Relaxed surfaces of FeAsSe (P21/c)

Miller indices refer to the conventional cell with roughly a = 5.9 Å, b = 5.8 Å, c = 5.9 Å, beta = 113.0°. A slab's termination, or an adsorbate's site, needn't be the most stable one. Unless it was free, the lattice is the bulk crystal's, which may come from another functional.

A (100) slab (8 As, 8 Fe and 8 Se atoms), relaxed in r2SCAN+rVV10 with the first 12 atoms held:
24
Lattice="5.8196 0 0 0 5.9175 0 0 0 23.2734" pbc="T T F"
As 5.025 1.056 9.705
As 3.704 4.014 9.705
Fe 2.908 1.869 10.425
Fe 0.002 4.828 10.425
Se 0.766 2.692 10.793
Se 2.144 5.651 10.793
Se 3.675 2.563 12.48
Se 5.054 5.522 12.48
Fe 2.911 0.427 12.849
Fe 5.818 3.386 12.849
As 0.794 1.241 13.568
As 2.115 4.2 13.568
Se 5.056 2.693 7.047
Se 3.673 5.652 7.047
Fe 5.766 0.564 7.727
Fe 2.964 3.523 7.727
As 2.083 1.405 7.957
As 0.827 4.364 7.957
As 3.737 0.891 15.317
As 4.993 3.85 15.317
Fe 0.054 1.733 15.547
Fe 2.856 4.691 15.547
Se 2.147 2.562 16.227
Se 0.763 5.521 16.227

A (001) slab (8 As, 8 Fe and 8 Se atoms), relaxed in r2SCAN+rVV10 with the first 12 atoms held:
24
Lattice="5.8196 0 0 0 5.8772 0 0 0 23.6955" pbc="T T F"
As 0.794 4.753 9.794
Se 2.144 1.61 10.097
Fe 2.911 3.772 10.261
Fe 0.002 0.949 10.71
Se 5.054 3.111 10.875
As 3.704 5.846 11.178
As 2.115 3.596 12.517
Se 0.766 0.454 12.82
Fe 5.818 2.616 12.985
Fe 2.908 5.67 13.434
Se 3.675 1.955 13.599
As 5.025 4.69 13.902
Se 0.68 2.983 7.23
As 2.005 0.194 7.3
Fe 5.817 5.123 7.788
Fe 2.779 2.171 8.043
Se 3.629 4.335 8.056
As 4.937 1.339 8.191
As 0.882 2.226 15.505
Se 2.191 5.107 15.64
Fe 3.041 1.394 15.652
Fe 0.003 4.32 15.908
As 3.814 3.371 16.395
Se 5.14 0.582 16.466

A (010) slab (8 As, 8 Fe and 8 Se atoms), relaxed in r2SCAN+rVV10:
24
Lattice="5.8772 0 0 -2.3122 5.4471 0 0 0 24.4584" pbc="T T F"
Se 3.173 1.77 7.021
As -1.455 4.889 7.102
Fe 1.074 1.593 7.978
Fe 2.613 3.77 7.984
As 4.789 0.662 8.589
Se 0.425 3.7 8.553
Se 1.632 0.966 10.03
As 3.615 3.375 9.992
Fe 3.794 1.127 10.78
Fe -0.206 4.31 10.771
Se 1.963 4.461 11.535
As -0.024 2.058 11.575
Se 3.119 1.737 12.923
As -1.18 4.781 12.883
Fe 0.95 1.586 13.687
Fe 2.638 3.851 13.678
Se 0.476 3.69 14.429
As 4.771 0.651 14.466
Se 1.581 0.976 15.905
As 3.633 3.386 15.869
Fe 3.769 1.047 16.474
Fe -0.082 4.317 16.48
As -0.299 2.165 17.356
Se 2.017 4.494 17.438

A (11-1) slab (12 As, 12 Fe and 12 Se atoms), relaxed in r2SCAN+rVV10:
36
Lattice="6.51 0 0 -3.2185 7.6191 0 0 0 25.2961" pbc="T T F"
Se -0.722 6.027 6.674
As 1.592 6.113 7.2
Se 4.84 3.311 8.522
As 1.928 3.567 8.536
Fe 0.067 4.777 8.52
Fe 0.08 7.295 8.467
Se 1.566 1.097 8.968
As 4.848 0.966 9.438
Se 3.347 6.065 9.87
As -0.049 5.966 10.384
Fe 1.841 4.48 10.682
Fe 2.976 0.633 10.841
Fe 0.198 0.659 10.764
Fe -1.83 4.363 10.755
As 0.053 2.98 11.23
Se 3.165 2.822 11.539
As 4.912 0.4 12.321
Se 1.496 0.16 12.544
Se 1.723 5.556 12.752
As -1.693 5.316 12.975
Se 0.053 2.894 13.757
As 3.166 2.736 14.066
Fe 5.049 1.354 14.541
Fe 0.242 5.084 14.455
Fe 3.02 5.057 14.532
Fe 1.377 1.237 14.614
As 0.049 7.369 14.912
Se 3.163 7.27 15.426
As -1.629 4.75 15.858
Se 1.652 4.619 16.328
Fe 3.151 0.939 16.776
As 1.29 2.15 16.76
Se 4.889 2.405 16.774
Fe -0.08 6.041 16.829
As -1.592 7.222 18.097
Se 0.722 7.309 18.622
